Relaxed crystal structures

PaMnRu2 (R-3m), relaxed in r2SCAN:
{"group": "R-3m", "cell": {"a": 4.72, "c": 10.976}, "sites": [["Pa", "3a", 0, 0, 0], ["Mn", "3b", 0, 0, 0.5], ["Ru", "6c", 0, 0, 0.2188]]}

MnRuTe (F-43m), relaxed in r2SCAN:
{"group": "F-43m", "cell": {"a": 6.085}, "sites": [["Mn", "4a", 0, 0, 0], ["Te", "4b", 0.5, 0.5, 0.5], ["Ru", "4c", 0.25, 0.25, 0.25]]}

HfMn2Pt3Sb3 (Imm2), relaxed in r2SCAN:
{"group": "Imm2", "cell": {"a": 4.445, "b": 13.392, "c": 6.275}, "sites": [["Hf", "2a", 0, 0, 0], ["Mn", "4d", 0, 0.3346, 0.0001], ["Sb", "2a", 0, 0, 0.499], ["Sb", "4d", 0, 0.3275, 0.5016], ["Pt", "2b", 0, 0.5, 0.7401], ["Pt", "4d", 0, 0.1633, 0.7559]]}

ThMn2Pt3Sb3 (Imm2), relaxed in r2SCAN:
{"group": "Imm2", "cell": {"a": 4.547, "b": 13.655, "c": 6.547}, "sites": [["Th", "2a", 0, 0, 0], ["Mn", "4d", 0, 0.3335, -0.0074], ["Sb", "2a", 0, 0, 0.5026], ["Sb", "4d", 0, 0.3224, 0.4782], ["Pt", "2b", 0, 0.5, 0.7664], ["Pt", "4d", 0, 0.1707, 0.7385]]}
